Relaxed crystal structures

Bi2Ge3Te6 (R3m), relaxed in r2SCAN+D4:
{"group": "R3m", "cell": {"a": 4.25, "c": 65.395}, "sites": [["Bi", "3a", 0, 0, 0], ["Bi", "3a", 0, 0, 0.2687], ["Ge", "3a", 0, 0, 0.4509], ["Ge", "3a", 0, 0, 0.5403], ["Ge", "3a", 0, 0, 0.7284], ["Te", "3a", 0, 0, 0.0831], ["Te", "3a", 0, 0, 0.1858], ["Te", "3a", 0, 0, 0.361], ["Te", "3a", 0, 0, 0.6346], ["Te", "3a", 0, 0, 0.8053], ["Te", "3a", 0, 0, 0.908]]}

Ge4As2Te7 (R3m), relaxed in r2SCAN+D4:
{"group": "R3m", "cell": {"a": 4.135, "c": 72.305}, "sites": [["Te", "3a", 0, 0, 0], ["As", "3a", 0, 0, 0.6875], ["Te", "3a", 0, 0, 0.3802], ["Ge", "3a", 0, 0, 0.0699], ["Te", "3a", 0, 0, 0.7616], ["Ge", "3a", 0, 0, 0.4518], ["Te", "3a", 0, 0, 0.143], ["Ge", "3a", 0, 0, 0.8336], ["Te", "3a", 0, 0, 0.5243], ["As", "3a", 0, 0, 0.2162], ["Te", "3a", 0, 0, 0.9042], ["Ge", "3a", 0, 0, 0.6026], ["Te", "3a", 0, 0, 0.2892]]}

Ge2Te (R3m), relaxed in r2SCAN+D4:
{"group": "R3m", "cell": {"a": 4.133, "c": 48.086}, "sites": [["Te", "3a", 0, 0, 0], ["Ge", "3a", 0, 0, 0.7005], ["Te", "3a", 0, 0, 0.4042], ["Ge", "3a", 0, 0, 0.1078], ["Te", "3a", 0, 0, 0.8084], ["Ge", "3a", 0, 0, 0.8629], ["Ge", "3a", 0, 0, 0.5452], ["Ge", "3a", 0, 0, 0.5968], ["Ge", "3a", 0, 0, 0.9456]]}

Ge3As2Te3 (R3m), relaxed in r2SCAN+D4:
{"group": "R3m", "cell": {"a": 8.182, "c": 11}, "sites": [["As", "3a", 0, 0, 0.998], ["Ge", "9b", 0.4809, 0.5191, -0.0233], ["As", "3a", 0, 0, 0.4365], ["Te", "9b", 0.4972, 0.5028, 0.4442]]}

Ge3As2Te3 (R3m), relaxed in r2SCAN+D4:
{"group": "R3m", "cell": {"a": 4.027, "c": 44.741}, "sites": [["Ge", "3a", 0, 0, 0], ["Te", "3a", 0, 0, 0.3665], ["Ge", "3a", 0, 0, 0.7541], ["Te", "3a", 0, 0, 0.1207], ["Ge", "3a", 0, 0, 0.5087], ["Te", "3a", 0, 0, 0.875], ["As", "3a", 0, 0, 0.2642], ["As", "3a", 0, 0, 0.6241]]}

GeAsTe (P-3m1), relaxed in r2SCAN+D4:
{"group": "P-3m1", "cell": {"a": 3.94, "c": 11.564}, "sites": [["As", "2d", "1/3", "2/3", 0.0527], ["Ge", "2c", 0, 0, 0.2196], ["Te", "2d", "2/3", "1/3", 0.3497]]}

Ge5As4Te5 (R3m), relaxed in r2SCAN+D4:
{"group": "R3m", "cell": {"a": 4.007, "c": 78.401}, "sites": [["Ge", "3a", 0, 0, 0], ["Te", "3a", 0, 0, 0.3523], ["Ge", "3a", 0, 0, 0.717], ["Te", "3a", 0, 0, 0.0694], ["Ge", "3a", 0, 0, 0.4343], ["Te", "3a", 0, 0, 0.7865], ["As", "3a", 0, 0, 0.1523], ["As", "3a", 0, 0, 0.5008], ["Ge", "3a", 0, 0, 0.8586], ["Te", "3a", 0, 0, 0.2109], ["Ge", "3a", 0, 0, 0.5757], ["Te", "3a", 0, 0, 0.928], ["As", "3a", 0, 0, 0.2937], ["As", "3a", 0, 0, 0.6423]]}

GeAsTe (R-3m), relaxed in r2SCAN+D4:
{"group": "R-3m", "cell": {"a": 3.933, "c": 34.766}, "sites": [["As", "6c", 0, 0, 0.351], ["Ge", "6c", 0, 0, 0.0733], ["Te", "6c", 0, 0, 0.7834]]}

GeAsTe (R3m), relaxed in r2SCAN+D4:
{"group": "R3m", "cell": {"a": 3.893, "c": 36.797}, "sites": [["Te", "3a", 0, 0, 0], ["Ge", "3a", 0, 0, 0.708], ["As", "3a", 0, 0, 0.4285], ["As", "3a", 0, 0, 0.129], ["Ge", "3a", 0, 0, 0.8629], ["Te", "3a", 0, 0, 0.2382]]}

GeAsTe (R3m), relaxed in r2SCAN:
{"group": "R3m", "cell": {"a": 3.938, "c": 34.824}, "sites": [["Te", "3a", 0, 0, 0], ["Ge", "3a", 0, 0, 0.7105], ["As", "3a", 0, 0, 0.4356], ["Ge", "3a", 0, 0, 0.1359], ["As", "3a", 0, 0, 0.8551], ["Te", "3a", 0, 0, 0.5667]]}

GeAsTe (R3m), relaxed in r2SCAN+D4:
{"group": "R3m", "cell": {"a": 3.946, "c": 69.154}, "sites": [["Te", "3a", 0, 0, 0], ["Ge", "3a", 0, 0, 0.6884], ["As", "3a", 0, 0, 0.383], ["As", "3a", 0, 0, 0.0673], ["Ge", "3a", 0, 0, 0.7615], ["Te", "3a", 0, 0, 0.4501], ["Ge", "3a", 0, 0, 0.1544], ["Te", "3a", 0, 0, 0.8428], ["As", "3a", 0, 0, 0.5488], ["As", "3a", 0, 0, 0.2331], ["Ge", "3a", 0, 0, 0.9282], ["Te", "3a", 0, 0, 0.6166]]}
